Relaxed structures from a DFT study of C (Fd-3m); under a constant hydrostatic pressure of 4 GPa, in tension along [111]

They can include metastable forms, forms that only their symmetry keeps from distorting, and reference structures, such as a clean host or a free molecule. Many lattices were held, and may come from another functional.

The crystal (C), relaxed in r2SCAN with its tensile strain held at 1% and its other strains free, under a hydrostatic pressure of 4 GPa:
{"group": "R-3m", "cell": {"a": 2.508, "c": 6.207}, "sites": [["C", "6c", 0, 0, 0.125]]}

The crystal (C), relaxed in r2SCAN with its tensile strain held at 2.5% and its other strains free, under a hydrostatic pressure of 4 GPa:
{"group": "R-3m", "cell": {"a": 2.506, "c": 6.299}, "sites": [["C", "6c", 0, 0, 0.375]]}

The crystal (C), relaxed in r2SCAN with its tensile strain held at 5% and its other strains free, under a hydrostatic pressure of 4 GPa:
{"group": "R-3m", "cell": {"a": 2.504, "c": 6.453}, "sites": [["C", "6c", 0, 0, 0.1253]]}

The crystal (C), relaxed in r2SCAN with its tensile strain held at 7.5% and its other strains free, under a hydrostatic pressure of 4 GPa:
{"group": "R-3m", "cell": {"a": 2.502, "c": 6.607}, "sites": [["C", "6c", 0, 0, 0.126]]}

The crystal (C), relaxed in r2SCAN with its tensile strain held at 10% and its other strains free, under a hydrostatic pressure of 4 GPa:
{"group": "R-3m", "cell": {"a": 2.5, "c": 6.76}, "sites": [["C", "6c", 0, 0, 0.1271]]}

The crystal (C), relaxed in r2SCAN with its tensile strain held at 15% and its other strains free, under a hydrostatic pressure of 4 GPa:
{"group": "R-3m", "cell": {"a": 2.492, "c": 7.068}, "sites": [["C", "6c", 0, 0, 0.3677]]}

The crystal (C), relaxed in r2SCAN with its tensile strain held at 12.5% and its other strains free, under a hydrostatic pressure of 4 GPa:
{"group": "R-3m", "cell": {"a": 2.497, "c": 6.914}, "sites": [["C", "6c", 0, 0, 0.1289]]}

The crystal (C), relaxed in r2SCAN with its tensile strain held at 14.37% and its other strains free, under a hydrostatic pressure of 4 GPa:
{"group": "R-3m", "cell": {"a": 2.494, "c": 7.029}, "sites": [["C", "6c", 0, 0, 0.1307]]}

The crystal (C), relaxed in r2SCAN with its tensile strain held at 13.75% and its other strains free, under a hydrostatic pressure of 4 GPa:
{"group": "R-3m", "cell": {"a": 2.495, "c": 6.991}, "sites": [["C", "6c", 0, 0, 0.3698]]}

The crystal (C), relaxed in r2SCAN with its tensile strain held at 13.21% and its other strains free, under a hydrostatic pressure of 4 GPa:
{"group": "R-3m", "cell": {"a": 2.496, "c": 6.958}, "sites": [["C", "6c", 0, 0, 0.3704]]}

The crystal (C), relaxed in PBEsol with its tensile strain held at 1% and its other strains free, under a hydrostatic pressure of 4 GPa:
{"group": "R-3m", "cell": {"a": 2.505, "c": 6.2}, "sites": [["C", "6c", 0, 0, 0.3751]]}

The crystal (C), relaxed in PBEsol with its tensile strain held at 2.5% and its other strains free, under a hydrostatic pressure of 4 GPa:
{"group": "R-3m", "cell": {"a": 2.503, "c": 6.292}, "sites": [["C", "6c", 0, 0, 0.1249]]}

The crystal (C), relaxed in PBEsol with its tensile strain held at 5% and its other strains free, under a hydrostatic pressure of 4 GPa:
{"group": "R-3m", "cell": {"a": 2.5, "c": 6.445}, "sites": [["C", "6c", 0, 0, 0.375]]}

The crystal (C), relaxed in PBEsol with its tensile strain held at 7.5% and its other strains free, under a hydrostatic pressure of 4 GPa:
{"group": "R-3m", "cell": {"a": 2.498, "c": 6.599}, "sites": [["C", "6c", 0, 0, 0.1256]]}

The crystal (C), relaxed in PBEsol with its tensile strain held at 10% and its other strains free, under a hydrostatic pressure of 4 GPa:
{"group": "R-3m", "cell": {"a": 2.496, "c": 6.752}, "sites": [["C", "6c", 0, 0, 0.1266]]}

The crystal (C), relaxed in PBEsol with its tensile strain held at 12.5% and its other strains free, under a hydrostatic pressure of 4 GPa:
{"group": "R-3m", "cell": {"a": 2.494, "c": 6.906}, "sites": [["C", "6c", 0, 0, 0.1281]]}

The crystal (C), relaxed in PBEsol with its tensile strain held at 15% and its other strains free, under a hydrostatic pressure of 4 GPa:
{"group": "R-3m", "cell": {"a": 2.49, "c": 7.059}, "sites": [["C", "6c", 0, 0, 0.1306]]}

The crystal (C), relaxed in PBEsol with its tensile strain held at 13.35% and its other strains free, under a hydrostatic pressure of 4 GPa:
{"group": "R-3m", "cell": {"a": 2.492, "c": 6.958}, "sites": [["C", "6c", 0, 0, 0.1289]]}

The crystal (C), relaxed in RPBE with its tensile strain held at 1% and its other strains free, under a hydrostatic pressure of 4 GPa:
{"group": "R-3m", "cell": {"a": 2.528, "c": 6.257}, "sites": [["C", "6c", 0, 0, 0.1249]]}

The crystal (C), relaxed in RPBE with its tensile strain held at 2.5% and its other strains free, under a hydrostatic pressure of 4 GPa:
{"group": "R-3m", "cell": {"a": 2.526, "c": 6.35}, "sites": [["C", "6c", 0, 0, 0.125]]}

The crystal (C), relaxed in RPBE with its tensile strain held at 5% and its other strains free, under a hydrostatic pressure of 4 GPa:
{"group": "R-3m", "cell": {"a": 2.524, "c": 6.505}, "sites": [["C", "6c", 0, 0, 0.1253]]}

The crystal (C), relaxed in RPBE with its tensile strain held at 7.5% and its other strains free, under a hydrostatic pressure of 4 GPa:
{"group": "R-3m", "cell": {"a": 2.522, "c": 6.66}, "sites": [["C", "6c", 0, 0, 0.1259]]}

The crystal (C), relaxed in RPBE with its tensile strain held at 10% and its other strains free, under a hydrostatic pressure of 4 GPa:
{"group": "R-3m", "cell": {"a": 2.52, "c": 6.815}, "sites": [["C", "6c", 0, 0, 0.1271]]}

The crystal (C), relaxed in RPBE with its tensile strain held at 15% and its other strains free, under a hydrostatic pressure of 4 GPa:
{"group": "R-3m", "cell": {"a": 2.511, "c": 7.125}, "sites": [["C", "6c", 0, 0, 0.3673]]}

The crystal (C), relaxed in RPBE with its tensile strain held at 12.5% and its other strains free, under a hydrostatic pressure of 4 GPa:
{"group": "R-3m", "cell": {"a": 2.517, "c": 6.97}, "sites": [["C", "6c", 0, 0, 0.1289]]}

The crystal (C), relaxed in RPBE with its tensile strain held at 14.37% and its other strains free, under a hydrostatic pressure of 4 GPa:
{"group": "R-3m", "cell": {"a": 2.514, "c": 7.086}, "sites": [["C", "6c", 0, 0, 0.3691]]}

The crystal (C), relaxed in RPBE with its tensile strain held at 13.14% and its other strains free, under a hydrostatic pressure of 4 GPa:
{"group": "R-3m", "cell": {"a": 2.516, "c": 7.01}, "sites": [["C", "6c", 0, 0, 0.1296]]}

The crystal (C), relaxed in RPBE with its tensile strain held at 13.75% and its other strains free, under a hydrostatic pressure of 4 GPa:
{"group": "R-3m", "cell": {"a": 2.515, "c": 7.047}, "sites": [["C", "6c", 0, 0, 0.1303]]}
